Relaxed structures from a DFT study of an O vacancy near the interface of HfO2/SiO2 on Si(001)

They can include metastable forms and reference structures, such as a clean host or a free molecule. Learned potentials proposed many of the starting structures, and made any amorphous part.

A reaction's end (H6Hf33O129Si122), relaxed in r2SCAN:
290
Lattice="10.8885 0 0 0 10.8885 0 1.0762 -0.3654 37.9438" pbc="T T T"
O 2.85 2.745 0.129
O 8.311 8.128 0.179
Si 9.46 9.278 0.244
Si 4.034 3.865 0.27
Si 1.59 1.745 0.405
Si 2.002 7.058 0.361
Si 4.098 9.4 0.399
Si 7.198 6.982 0.477
Si 7.511 1.809 0.553
Si 9.18 3.591 0.586
Si 0.239 8.159 1.527
Si 2.824 0.065 1.598
Si 5.673 2.793 1.638
Si 8.485 0.032 1.699
Si 3.03 5.476 1.706
Si 5.629 8.209 1.723
Si 0.099 2.78 1.838
Si 8.306 5.398 1.779
Si 4.266 1.392 2.961
Si 9.778 6.808 2.983
Si 1.525 9.546 2.983
Si 7.028 9.587 3.029
Si 6.924 4.12 3.143
Si 1.557 4.174 3.055
Si 4.34 6.821 3.114
Si 9.78 1.311 3.179
Si 5.623 0.041 4.369
Si 8.345 2.723 4.427
Si 2.923 2.754 4.362
Si 0.209 5.506 4.426
Si 2.907 8.206 4.372
Si 8.395 8.18 4.355
Si 0.253 -0.035 4.479
Si 5.644 5.486 4.52
Si 1.6 1.39 5.779
Si 6.974 1.381 5.767
Si 4.246 4.1 5.784
Si 9.728 4.108 5.765
Si 1.56 6.864 5.768
Si 7.051 6.855 5.801
Si 9.726 9.515 5.777
Si 4.276 9.561 5.753
Si 8.353 0.013 7.097
Si 0.207 2.747 7.126
Si 5.628 2.749 7.123
Si 2.904 5.49 7.117
Si 5.649 8.212 7.134
Si 11.084 8.18 7.148
Si 2.943 0.036 7.154
Si 8.389 5.466 7.158
Si 4.306 1.405 8.515
Si 9.705 1.373 8.464
Si 1.56 4.138 8.481
Si 6.988 4.097 8.489
Si 4.274 6.828 8.486
Si 9.74 6.831 8.53
Si 1.553 9.548 8.492
Si 7.017 9.575 8.497
Si 11.04 -0.003 9.829
Si 8.332 2.712 9.842
Si 2.949 2.809 9.834
Si 5.634 5.464 9.848
Si 5.686 0.058 9.866
Si 11.107 5.473 9.877
Si 2.923 8.196 9.854
Si 8.354 8.201 9.866
Si 1.552 1.402 11.066
Si 9.687 4.098 11.153
Si 6.97 6.839 11.204
Si 4.332 9.562 11.173
Si 7.013 1.384 11.309
Si 4.311 4.132 11.277
Si 1.572 6.846 11.252
Si 9.684 9.555 11.27
Si 2.955 0.106 12.392
Si 11.052 2.688 12.416
Si 8.342 5.469 12.518
Si 2.982 5.547 12.632
Si 5.645 8.206 12.605
Si 11.062 8.191 12.609
Si 8.3 -0.041 12.716
Si 5.676 2.779 12.684
Si 1.519 4.077 13.701
Si 1.643 9.637 13.739
Si 4.268 1.335 13.923
Si 9.759 1.361 13.9
Si 9.642 6.817 13.942
Si 7.033 4.211 14.03
Si 4.285 6.954 14.089
Si 6.949 9.452 14.168
Si 2.615 2.545 15.049
Si 0.532 0.243 15.133
Si 10.921 5.216 15.061
Si 8.722 3.001 15.176
Si 3.23 8.798 15.233
Si 5.06 10.421 15.248
Si 6.076 6.007 15.315
Si 7.978 7.649 15.447
O 1.552 1.432 15.609
O 9.87 4.081 15.682
H 0.816 5.862 16.137
O 3.086 3.356 16.379
O 8.152 2.231 16.501
O 11.12 10.316 16.525
H 5.353 -0.028 16.643
O 2.393 8.682 16.678
H 8.228 5.215 16.791
O 5.403 5.61 16.772
O 8.648 7.867 16.975
H 7.75 5.446 17.304
Si 1.182 9.42 17.504
Si 2.626 3.425 17.93
Si 7.852 2.717 18.015
O 6.421 3.489 17.95
O 10.121 5.922 18.049
O 1.089 3.979 18.062
Si 5.375 4.71 18.111
Si 9.686 7.475 18.184
O 11.052 8.343 18.15
O 9.225 3.478 18.501
O 3.846 4.333 18.541
O 2.733 1.955 18.585
Si 10.529 4.474 18.664
O 1.884 10.322 18.656
O 7.495 1.47 18.954
O 6.01 5.576 19.324
Si 2.069 0.809 19.504
O 8.951 7.71 19.644
O 0.583 1.359 19.897
O 6.704 10.052 19.987
O 10.754 4.681 20.241
Si 7.567 0.53 20.252
O 9.166 0.254 20.444
O 2.933 0.579 20.848
Si 6.41 5.168 20.839
Si 10.418 1.046 21.059
O 7.848 4.502 21.111
Si 9.195 7.975 21.231
Hf 6.019 8.785 21.315
O 5.29 4.138 21.439
O 6.4 6.642 21.542
O 7.101 1.199 21.64
O 10.373 8.936 21.574
O 3.266 5.745 21.665
Hf 9.735 4.455 21.848
O 10.041 2.407 21.931
O 4.166 8.216 21.879
O 9.33 6.568 22.087
O 1.566 7.688 22.138
O 7.868 8.561 22.078
O 2.852 3.133 22.162
Si 3.895 4.351 22.196
O 11.085 0.274 22.322
Si 3.028 7.174 22.368
O 5.41 10.263 22.57
Hf 3.146 1.024 22.767
Hf 0.705 9.221 23.11
O 11.306 4.815 23.158
O 2.599 9.945 23.275
Hf 7.594 6.629 23.354
Hf 6.589 0.842 23.526
O 4.904 1.938 23.568
O 1.604 1.805 23.741
O 6.479 4.995 23.825
O 3.848 4.583 23.854
Hf 10.447 1.527 23.961
O 8.419 1.969 24.014
O 8.871 4.859 23.969
O 3.356 7.196 24.043
O 5.889 7.607 24.055
Hf 4.449 9.187 24.125
Hf 1.853 3.818 24.182
Hf 10.441 6.027 24.745
O 11.479 7.818 24.652
O 10.642 10.584 24.724
O 8.747 7.451 24.8
O 6.228 10.142 24.887
Hf 7.511 3.595 25.018
Hf 5.047 5.911 24.988
O 3.721 0.323 25.055
O 11.006 3.061 25.259
O 6.581 1.664 25.538
O 1.388 5.47 25.48
Hf 4.544 2.187 25.707
O 2.722 3.002 25.906
O 5.592 3.999 25.936
Hf 2.166 7.31 26.011
O 3.722 8.765 26.027
O 6.709 6.262 26.324
O 3.768 6.017 26.51
O 8.607 9.765 26.523
O 9.798 5.988 26.619
Hf 6.824 -0.249 26.752
O 1.458 0.767 26.844
Hf 8.303 7.581 26.791
Hf 10.527 10.412 26.785
O 8 3.75 26.91
O 1.285 9.111 26.865
Hf 3.024 10.468 26.9
O 9.926 1.444 27.029
Hf 0.943 2.707 27.162
O 4.691 0.891 27.348
O 6.496 8.814 27.555
Hf 6.514 4.91 27.896
O 9.976 7.941 28.023
O 1.953 6.9 28.071
O 7.265 1.128 28.187
O 10.392 3.904 28.204
O 2.241 3.788 28.321
Hf 8.879 2.485 28.377
O 4.906 3.673 28.465
Hf 3.386 5.465 28.496
O 8.027 6.167 28.553
Hf 9.959 5.846 28.755
O 5.229 6.388 28.848
O 2.775 9.716 28.863
O 10.625 10.329 28.869
Hf 0.839 8.506 28.974
Hf 5.596 1.875 29.201
O 0.926 1.861 29.344
O 7.302 3.462 29.402
Hf 5.764 8.33 29.386
O 5.407 10.486 29.659
O 3.726 1.505 29.895
O 11.074 6.931 30.112
Hf 2.355 2.967 30.201
O 9.28 1.874 30.272
O 2.902 5.111 30.381
O 7.38 8.208 30.363
Hf 3.602 10.362 30.519
Hf 10.899 0.484 30.582
O 9.538 4.662 30.737
O 4.403 8.471 30.888
O 0.925 9.358 30.881
O 5.851 2.496 31.236
Hf 7.928 3.24 31.392
O 1.942 0.856 31.602
O 1.053 3.684 31.654
Si 7.71 8.401 31.933
Si 10.576 4.502 31.957
O 3.502 3.378 32.068
O 7.068 4.923 32.069
Hf 11.164 7.865 32.135
O 9.171 7.837 32.193
O 9.88 0.086 32.274
O 2.393 7.21 32.255
O 7.462 9.947 32.313
Si 4.83 2.594 32.509
Hf 2.514 5.182 32.46
O 7.809 1.703 32.625
O 11.234 5.813 32.621
O 6.499 7.585 32.748
O 3.204 9.835 32.697
Si 8.408 0.242 32.92
O 4.256 1.112 32.882
O 4.72 5.941 32.94
Si 2.741 0.473 32.991
Hf 4.053 7.951 32.954
O 9.753 3.593 33.06
Si 6.371 5.933 33.085
O 5.439 3.312 33.841
O 11.191 8.721 33.922
O 1.918 0.778 34.31
O 2.432 5.2 34.422
O 8.259 0.066 34.544
O 7.181 5.833 34.499
Si 9.974 3.441 34.722
O 3.41 7.619 34.812
O 11.5 2.885 35.06
O 9.25 7.469 35.231
O 3.479 2.539 35.321
O 8.778 2.514 35.25
O 9.631 4.916 35.275
Si 1.948 1.959 35.434
Si 5.106 2.797 35.369
Si 2.434 6.457 35.437
Si 10.747 8.142 35.353
O 6.19 1.569 35.518
Si 8.478 6.062 35.464
Si 7.804 1.244 35.553
O 11.815 6.986 35.725
O 5.433 3.809 36.608
O 10.798 9.23 36.59
O 1.853 1.274 36.901
O 2.861 5.893 36.903
O 7.855 6.001 36.964
O 8.15 0.786 37.054
H 5.821 9.607 37.131
H 10.743 3.648 37.201
O 4.09 7.9 37.868

A reaction's end (H6Hf33O129Si122), relaxed in r2SCAN:
290
Lattice="10.8885 0 0 0 10.8885 0 1.0762 -0.3654 37.9438" pbc="T T T"
O 2.823 2.686 0.131
O 8.28 8.075 0.187
Si 4.002 3.809 0.282
Si 9.428 9.225 0.258
Si 1.557 1.692 0.399
Si 1.963 6.999 0.361
Si 4.06 9.343 0.409
Si 7.165 6.929 0.481
Si 7.475 1.753 0.552
Si 9.14 3.532 0.594
Si 0.198 8.091 1.533
Si 2.778 0.003 1.601
Si 5.633 2.722 1.642
Si 2.981 5.411 1.708
Si 5.587 8.143 1.728
Si 8.437 10.858 1.703
Si 0.058 2.711 1.838
Si 8.26 5.335 1.785
Si 4.222 1.324 2.966
Si 9.734 6.74 2.989
Si 1.481 9.478 2.987
Si 6.985 9.52 3.034
Si 6.879 4.048 3.147
Si 1.512 4.104 3.058
Si 4.291 6.752 3.114
Si 9.735 1.243 3.181
Si 5.573 -0.034 4.374
Si 8.295 2.647 4.431
Si 2.873 2.68 4.365
Si 0.158 5.428 4.43
Si 2.857 8.131 4.376
Si 8.345 8.107 4.36
Si 5.585 5.405 4.517
Si 0.2 10.776 4.482
Si 1.548 1.312 5.777
Si 6.924 1.3 5.773
Si 4.193 4.021 5.791
Si 9.675 4.03 5.767
Si 1.509 6.785 5.773
Si 6.991 6.772 5.792
Si 9.675 9.438 5.786
Si 4.226 9.481 5.755
Si 2.885 -0.048 7.149
Si 5.573 2.664 7.128
Si 11.038 2.66 7.125
Si 2.845 5.405 7.126
Si 8.32 5.381 7.15
Si 5.593 8.12 7.132
Si 8.296 10.816 7.11
Si 11.025 8.092 7.155
Si 4.25 1.31 8.512
Si 9.651 1.291 8.473
Si 1.494 4.049 8.484
Si 6.934 4.009 8.493
Si 4.218 6.742 8.493
Si 9.661 6.741 8.524
Si 1.499 9.464 8.489
Si 6.962 9.468 8.499
Si 2.882 2.706 9.825
Si 10.98 10.789 9.83
Si 5.622 -0.057 9.855
Si 8.276 2.627 9.854
Si 5.579 5.374 9.852
Si 11.006 5.37 9.864
Si 2.862 8.112 9.856
Si 8.293 8.1 9.889
Si 1.489 1.301 11.068
Si 9.611 4.01 11.196
Si 6.907 6.735 11.235
Si 1.452 6.77 11.201
Si 4.277 9.464 11.192
Si 6.964 1.251 11.282
Si 4.244 4.028 11.252
Si 9.63 9.463 11.284
Si 2.883 0.002 12.403
Si 10.981 2.565 12.429
Si 2.833 5.437 12.525
Si 5.602 2.618 12.622
Si 8.261 5.374 12.587
Si 5.585 8.103 12.636
Si 10.996 8.101 12.635
Si 8.253 10.748 12.736
Si 1.45 3.97 13.676
Si 1.593 9.54 13.781
Si 4.213 1.227 13.916
Si 9.736 1.227 13.952
Si 6.961 3.961 13.994
Si 9.584 6.745 14.005
Si 4.07 6.83 13.967
Si 6.942 9.341 14.207
H 6.76 6.68 14.713
Si 2.598 2.497 15.04
Si 10.88 5.13 15.043
Si 5.723 5.653 15.065
Si 0.548 0.155 15.218
Si 8.703 2.882 15.207
Si 3.236 8.706 15.222
Si 5.046 10.325 15.231
O 1.532 1.401 15.622
O 9.796 4.03 15.664
Si 8.27 7.853 15.703
H 0.817 5.749 16.104
O 3.082 3.354 16.34
H 7.324 7.077 16.53
H 5.28 -0.126 16.639
O 8.215 2.137 16.578
O 5.402 5.66 16.675
O 2.527 8.626 16.728
O 11.275 10.266 16.654
O 9.261 8.31 16.964
Si 1.401 9.418 17.612
O 6.557 3.655 17.811
Si 2.677 3.495 17.904
Si 7.918 2.799 18.027
Si 5.444 4.802 18.041
O 10.15 6.025 18.003
O 1.147 4.071 18.058
Si 9.961 7.621 18.259
O 11.402 8.34 18.435
O 9.29 3.575 18.468
O 3.921 4.397 18.466
O 2.811 2.059 18.616
Si 10.581 4.584 18.638
O 2.157 10.391 18.661
O 7.466 1.672 19.07
O 6.046 5.658 19.275
Si 2.2 0.878 19.522
O 9.082 7.812 19.644
O 0.678 1.348 19.877
O 6.745 10.156 19.987
O 10.789 4.8 20.217
Si 7.617 0.624 20.278
O 9.223 0.343 20.381
Si 6.441 5.255 20.796
O 3.048 0.672 20.877
Si 10.484 1.102 21.028
O 7.881 4.593 21.081
Si 9.245 8.053 21.242
Hf 6.051 8.877 21.306
O 5.322 4.226 21.405
O 6.428 6.724 21.507
O 10.394 9.031 21.623
O 7.198 1.232 21.704
O 3.291 5.82 21.653
Hf 9.772 4.524 21.822
O 10.096 2.476 21.882
O 4.203 8.29 21.877
O 9.373 6.638 22.085
O 1.599 7.769 22.136
O 7.897 8.627 22.06
O 2.903 3.203 22.168
Si 3.935 4.43 22.182
O 11.13 0.349 22.314
Si 3.06 7.249 22.36
O 5.444 10.336 22.585
Hf 3.214 1.096 22.798
O 11.34 4.867 23.144
Hf 0.749 9.298 23.128
Hf 7.622 6.686 23.33
O 2.645 10.017 23.285
Hf 6.636 0.891 23.569
O 4.964 2.014 23.598
O 1.647 1.871 23.737
O 3.887 4.665 23.839
O 6.514 5.057 23.813
Hf 10.488 1.598 23.935
O 8.905 4.914 23.945
O 8.465 2.041 24.022
O 3.387 7.266 24.037
O 5.924 7.663 24.046
Hf 4.485 9.243 24.127
Hf 1.899 3.883 24.172
O 10.676 -0.229 24.717
Hf 10.47 6.083 24.73
O 11.507 7.879 24.654
O 8.769 7.497 24.789
O 6.268 10.184 24.904
Hf 7.552 3.659 25.012
Hf 5.084 5.972 24.981
O 3.768 0.386 25.066
O 11.043 3.12 25.25
O 1.42 5.529 25.465
O 6.632 1.711 25.566
Hf 4.59 2.243 25.741
O 2.765 3.06 25.895
O 5.633 4.057 25.921
Hf 2.197 7.363 26.005
O 3.756 8.818 26.03
O 6.74 6.307 26.322
O 3.798 6.065 26.501
O 8.646 9.805 26.525
O 9.826 6.03 26.604
Hf 6.861 -0.214 26.771
O 1.496 0.817 26.837
Hf 8.334 7.62 26.785
Hf 10.563 10.467 26.776
O 8.034 3.793 26.91
O 1.314 9.159 26.865
Hf 3.059 10.513 26.908
O 9.962 1.495 27.032
Hf 0.968 2.753 27.145
O 4.733 0.918 27.361
O 6.535 8.844 27.562
Hf 6.54 4.944 27.886
O 10.001 7.968 28.028
O 1.981 6.941 28.066
O 7.306 1.158 28.205
O 10.424 3.946 28.201
O 2.27 3.817 28.311
Hf 8.91 2.529 28.381
O 4.935 3.683 28.427
Hf 3.403 5.499 28.482
O 8.052 6.198 28.545
Hf 9.982 5.882 28.75
O 5.249 6.409 28.842
O 2.798 9.755 28.868
O 10.649 10.364 28.858
Hf 0.859 8.54 28.974
Hf 5.626 1.906 29.203
O 0.944 1.893 29.338
O 7.319 3.493 29.403
Hf 5.782 8.349 29.384
O 5.438 10.508 29.66
O 3.752 1.533 29.89
O 11.1 6.956 30.11
Hf 2.374 2.991 30.191
O 9.303 1.909 30.274
O 2.932 5.133 30.369
O 7.391 8.202 30.366
Hf 3.637 10.39 30.521
Hf 10.917 0.512 30.576
O 9.547 4.69 30.735
O 4.424 8.493 30.889
O 0.923 9.383 30.882
O 5.863 2.526 31.237
Hf 7.943 3.264 31.393
O 1.957 0.876 31.59
O 1.065 3.712 31.639
Si 7.718 8.41 31.934
Si 10.586 4.523 31.953
O 3.508 3.396 32.063
O 7.076 4.943 32.066
Hf 11.17 7.887 32.135
O 9.179 7.85 32.195
O 9.89 0.103 32.262
O 2.399 7.233 32.25
O 7.47 9.962 32.29
Hf 2.523 5.203 32.444
Si 4.836 2.614 32.507
O 7.817 1.716 32.615
O 11.242 5.833 32.619
O 3.213 9.85 32.694
O 6.508 7.602 32.758
Si 8.416 0.254 32.903
O 4.263 1.127 32.869
O 4.724 5.958 32.927
Si 2.747 0.488 32.981
Hf 4.057 7.967 32.958
O 9.764 3.603 33.051
Si 6.373 5.948 33.082
O 5.432 3.323 33.849
O 11.182 8.725 33.933
O 1.912 0.781 34.294
O 2.439 5.194 34.403
O 8.261 0.062 34.525
O 7.171 5.83 34.499
Si 9.973 3.436 34.715
O 3.411 7.61 34.813
O 11.497 2.883 35.059
O 8.777 2.504 35.239
O 9.24 7.454 35.236
O 3.473 2.525 35.322
O 9.625 4.907 35.274
Si 1.939 1.949 35.43
Si 5.099 2.785 35.37
Si 2.432 6.443 35.428
Si 10.738 8.126 35.356
Si 7.801 1.233 35.538
O 6.187 1.558 35.5
Si 8.468 6.048 35.465
O 11.812 6.97 35.71
O 5.416 3.774 36.628
O 10.779 9.194 36.611
O 1.832 1.246 36.887
O 2.839 5.853 36.889
O 8.137 0.759 37.036
O 7.835 5.964 36.958
H 5.785 9.551 37.142
H 10.699 3.586 37.206
O 4.051 7.845 37.88

A reaction's end (H6Hf33O129Si122), relaxed in HSE06:
290
Lattice="10.8885 0 0 0 10.8885 0 1.0762 -0.3654 37.9438" pbc="T T T"
O 2.855 2.721 0.163
O 8.317 8.11 0.215
Si 4.033 3.842 0.291
Si 9.463 9.26 0.263
Si 1.595 1.722 0.424
Si 2.004 7.049 0.373
Si 4.1 9.389 0.425
Si 7.199 6.97 0.496
Si 7.507 1.792 0.579
Si 9.173 3.568 0.62
Si 0.241 8.142 1.544
Si 2.825 0.049 1.623
Si 8.483 0.011 1.714
Si 5.671 2.775 1.661
Si 3.027 5.458 1.714
Si 5.63 8.191 1.742
Si 8.302 5.382 1.799
Si 0.1 2.757 1.853
Si 4.267 1.375 2.98
Si 9.78 6.79 2.994
Si 1.524 9.528 2.999
Si 7.03 9.568 3.044
Si 1.557 4.156 3.064
Si 4.339 6.8 3.125
Si 9.78 1.289 3.191
Si 6.922 4.103 3.16
Si 5.625 0.022 4.379
Si 2.921 2.738 4.371
Si 8.346 2.704 4.432
Si 0.209 5.486 4.433
Si 2.908 8.186 4.38
Si 8.397 8.161 4.364
Si 5.641 5.468 4.532
Si 0.252 10.834 4.491
Si 1.6 1.372 5.785
Si 6.975 1.361 5.771
Si 4.244 4.081 5.791
Si 9.729 4.089 5.768
Si 1.561 6.844 5.772
Si 7.052 6.836 5.806
Si 4.278 9.541 5.758
Si 9.726 9.495 5.784
Si 8.354 -0.006 7.098
Si 0.207 2.728 7.127
Si 5.629 2.73 7.122
Si 2.902 5.471 7.12
Si 5.651 8.193 7.136
Si 11.084 8.159 7.148
Si 2.944 0.018 7.154
Si 8.39 5.446 7.159
Si 4.309 1.386 8.511
Si 9.705 1.355 8.462
Si 1.56 4.118 8.481
Si 6.989 4.077 8.485
Si 4.276 6.808 8.482
Si 9.743 6.81 8.528
Si 1.554 9.528 8.486
Si 7.019 9.555 8.496
Si 11.042 -0.023 9.818
Si 8.333 2.693 9.836
Si 2.953 2.79 9.827
Si 5.634 5.442 9.84
Si 2.925 8.178 9.845
Si 5.689 0.042 9.858
Si 11.108 5.453 9.874
Si 8.357 8.178 9.861
Si 1.555 1.381 11.051
Si 9.683 4.081 11.145
Si 1.578 6.827 11.241
Si 6.97 6.814 11.194
Si 4.334 9.545 11.157
Si 7.014 1.365 11.302
Si 4.314 4.112 11.27
Si 9.687 9.536 11.256
Si 2.957 0.085 12.375
Si 11.054 2.668 12.394
Si 8.335 5.446 12.513
Si 2.989 5.53 12.621
Si 5.647 8.19 12.581
Si 11.067 8.172 12.589
Si 8.304 -0.063 12.7
Si 5.678 2.76 12.675
Si 1.517 4.059 13.679
Si 1.65 9.613 13.722
Si 4.269 1.312 13.903
Si 9.767 1.34 13.874
Si 9.65 6.8 13.915
Si 7.035 4.181 14.034
Si 4.303 6.939 14.069
Si 6.956 9.422 14.141
Si 2.611 2.525 15.02
Si 10.913 5.195 15.036
Si 0.538 0.222 15.106
Si 8.734 2.973 15.161
Si 3.242 8.781 15.214
Si 5.07 10.395 15.215
Si 6.104 6.005 15.296
Si 7.992 7.623 15.418
O 1.551 1.413 15.573
O 9.855 4.076 15.652
H 0.808 5.84 16.112
O 3.074 3.342 16.345
O 8.217 2.17 16.49
O 11.13 10.301 16.499
H 5.367 -0.059 16.611
O 2.414 8.687 16.667
O 5.44 5.694 16.776
O 8.631 7.843 16.954
Si 1.188 9.41 17.483
O 6.557 3.607 17.802
Si 2.654 3.426 17.903
Si 7.911 2.732 17.975
O 10.066 5.903 18
O 1.138 4.031 18.068
Si 5.438 4.734 18.069
O 11.057 8.315 18.101
Si 9.679 7.465 18.154
O 9.287 3.46 18.465
O 3.921 4.291 18.478
O 2.724 1.956 18.559
Si 10.554 4.492 18.642
O 1.87 10.32 18.642
O 7.45 1.567 18.969
H 5.129 8.494 19.082
O 6.015 5.557 19.33
H 5.038 7.78 19.317
Si 2.065 0.812 19.485
O 8.97 7.723 19.619
O 0.588 1.365 19.89
O 6.703 10.126 19.975
Si 7.556 0.599 20.248
O 10.742 4.72 20.217
O 9.155 0.32 20.409
O 2.933 0.595 20.826
Si 6.4 5.174 20.851
Si 10.414 1.077 21.046
O 7.838 4.522 21.13
Si 9.187 7.988 21.209
Hf 6 8.808 21.254
O 5.278 4.151 21.449
O 6.369 6.654 21.534
O 7.102 1.245 21.644
O 10.355 8.947 21.581
O 3.273 5.777 21.672
Hf 9.737 4.486 21.837
O 10.05 2.437 21.919
O 4.177 8.245 21.951
O 7.842 8.564 22.021
O 9.316 6.586 22.07
O 1.576 7.721 22.134
O 2.845 3.164 22.162
Si 3.888 4.376 22.204
O 11.054 0.29 22.312
Si 3.027 7.196 22.391
O 5.426 10.273 22.552
Hf 3.131 1.045 22.75
Hf 0.699 9.244 23.107
O 11.292 4.835 23.158
Hf 7.577 6.647 23.34
O 2.59 9.979 23.267
Hf 6.579 0.858 23.516
O 4.883 1.939 23.559
O 1.592 1.83 23.717
O 6.476 5.015 23.834
Hf 10.442 1.55 23.949
O 3.841 4.602 23.856
O 8.414 1.99 24.014
O 8.863 4.879 23.956
O 3.343 7.205 24.059
O 5.886 7.607 24.082
Hf 4.456 9.197 24.106
Hf 1.843 3.838 24.186
O 11.471 7.837 24.645
Hf 10.427 6.048 24.741
O 10.643 10.613 24.721
O 8.733 7.454 24.792
O 6.225 10.161 24.879
Hf 7.505 3.614 25.021
Hf 5.045 5.919 25.005
O 3.714 0.337 25.062
O 11.007 3.069 25.258
O 6.569 1.684 25.518
O 1.373 5.49 25.472
Hf 4.533 2.191 25.695
O 2.713 3.014 25.898
O 5.586 4.009 25.938
Hf 2.161 7.325 26.01
O 3.708 8.784 26.012
O 6.703 6.268 26.341
O 3.756 6.033 26.517
O 8.61 9.774 26.52
O 9.786 6.004 26.615
Hf 6.827 -0.238 26.744
Hf 8.301 7.587 26.791
Hf 10.531 10.434 26.782
O 1.458 0.778 26.852
O 7.986 3.756 26.917
O 1.28 9.124 26.869
Hf 3.023 10.476 26.901
O 9.931 1.461 27.041
Hf 0.939 2.716 27.165
O 4.69 0.907 27.343
O 6.504 8.834 27.561
Hf 6.512 4.921 27.909
O 9.973 7.939 28.027
O 1.947 6.911 28.07
O 7.258 1.143 28.176
O 10.385 3.915 28.205
O 2.24 3.793 28.325
Hf 8.873 2.497 28.38
O 4.908 3.69 28.483
Hf 3.38 5.476 28.499
O 8.026 6.176 28.558
Hf 9.958 5.86 28.751
O 5.219 6.407 28.852
O 2.776 9.722 28.868
O 10.626 10.334 28.863
Hf 0.834 8.515 28.973
Hf 5.593 1.882 29.203
O 0.924 1.872 29.359
O 7.299 3.464 29.413
Hf 5.767 8.346 29.392
O 5.4 10.496 29.652
O 3.727 1.514 29.901
O 11.069 6.94 30.112
Hf 2.356 2.978 30.206
O 9.268 1.869 30.268
O 2.893 5.111 30.382
O 7.377 8.23 30.377
Hf 3.601 10.373 30.523
Hf 10.893 0.487 30.58
O 9.546 4.644 30.767
O 4.415 8.493 30.899
O 0.91 9.362 30.88
O 5.857 2.489 31.248
Hf 7.93 3.24 31.401
O 1.943 0.85 31.607
O 1.068 3.687 31.672
Si 7.719 8.412 31.942
Si 10.589 4.495 31.979
O 3.517 3.392 32.063
O 7.075 4.919 32.095
Hf 11.167 7.866 32.138
O 9.178 7.848 32.191
O 9.885 0.095 32.277
O 2.406 7.216 32.261
O 7.473 9.953 32.334
Si 4.831 2.595 32.515
Hf 2.524 5.19 32.463
O 7.827 1.709 32.638
O 11.249 5.815 32.617
O 3.209 9.842 32.701
O 6.517 7.589 32.758
Si 8.421 0.249 32.932
O 4.246 1.12 32.883
Si 2.739 0.475 32.996
O 4.739 5.957 32.953
Hf 4.063 7.959 32.961
O 9.787 3.593 33.096
Si 6.387 5.942 33.1
O 5.43 3.3 33.857
O 11.185 8.709 33.934
O 1.92 0.781 34.316
O 2.447 5.215 34.424
O 7.193 5.842 34.515
O 8.275 0.07 34.556
Si 9.994 3.436 34.753
O 3.425 7.628 34.819
O 11.516 2.88 35.104
O 3.489 2.517 35.346
O 8.802 2.503 35.273
O 9.632 4.904 35.308
O 9.265 7.454 35.255
Si 5.113 2.78 35.383
Si 2.453 6.466 35.442
Si 10.757 8.133 35.367
O 6.208 1.564 35.522
Si 1.958 1.942 35.457
Si 8.485 6.056 35.486
Si 7.82 1.241 35.568
O 11.836 6.991 35.734
O 5.435 3.78 36.632
O 10.8 9.211 36.613
O 1.871 1.246 36.916
O 2.875 5.901 36.907
O 7.857 5.999 36.981
O 8.15 0.788 37.073
H 10.725 3.621 37.231
H 5.822 9.596 37.158
O 4.089 7.895 37.901
